Relaxed crystal structures

Hf2Zr8MnSb5 (I422), relaxed in r2SCAN:
{"group": "I422", "cell": {"a": 11.154, "c": 5.579}, "sites": [["Hf", "4c", 0, 0.5, 0], ["Zr", "16k", 0.0777, 0.2186, 0.2429], ["Mn", "2a", 0, 0, 0], ["Sb", "2b", 0, 0, 0.5], ["Sb", "8j", 0.162, 0.662, 0.25]]}

Ti8Nb2CrSb5 (I422), relaxed in PBEsol:
{"group": "I422", "cell": {"a": 10.392, "c": 5.244}, "sites": [["Ti", "16k", 0.0714, 0.2168, 0.7642], ["Nb", "4c", 0, 0.5, 0], ["Cr", "2a", 0, 0, 0], ["Sb", "2b", 0, 0, 0.5], ["Sb", "8j", 0.332, 0.832, 0.25]]}

Hf2Zr8MnBi5 (I422), relaxed in r2SCAN:
{"group": "I422", "cell": {"a": 11.35, "c": 5.659}, "sites": [["Hf", "4c", 0, 0.5, 0], ["Zr", "16k", 0.0763, 0.2193, 0.2391], ["Mn", "2a", 0, 0, 0], ["Bi", "2b", 0, 0, 0.5], ["Bi", "8j", 0.1637, 0.6637, 0.25]]}

Hf8Ti2FeSb5 (I422), relaxed in r2SCAN:
{"group": "I422", "cell": {"a": 10.907, "c": 5.436}, "sites": [["Hf", "16k", 0.0788, 0.2158, 0.2412], ["Ti", "4c", 0, 0.5, 0], ["Fe", "2a", 0, 0, 0], ["Sb", "2b", 0, 0, 0.5], ["Sb", "8j", 0.1579, 0.6579, 0.25]]}

Hf2Zr8NiSb5 (I422), relaxed in r2SCAN:
{"group": "I422", "cell": {"a": 11.111, "c": 5.534}, "sites": [["Hf", "4c", 0, 0.5, 0], ["Zr", "16k", 0.0771, 0.2161, 0.2433], ["Ni", "2a", 0, 0, 0], ["Sb", "2b", 0, 0, 0.5], ["Sb", "8j", 0.1623, 0.6623, 0.25]]}

Hf2Zr8ZnSb5 (I422), relaxed in r2SCAN:
{"group": "I422", "cell": {"a": 11.131, "c": 5.577}, "sites": [["Hf", "4c", 0, 0.5, 0], ["Zr", "16k", 0.0769, 0.218, 0.2439], ["Zn", "2a", 0, 0, 0], ["Sb", "2b", 0, 0, 0.5], ["Sb", "8j", 0.1624, 0.6624, 0.25]]}

Hf2Zr8ZnSb5 (I422), relaxed in PBEsol:
{"group": "I422", "cell": {"a": 11.04, "c": 5.493}, "sites": [["Hf", "4c", 0, 0.5, 0], ["Zr", "16k", 0.077, 0.2179, 0.2444], ["Zn", "2a", 0, 0, 0], ["Sb", "2b", 0, 0, 0.5], ["Sb", "8j", 0.1628, 0.6628, 0.25]]}
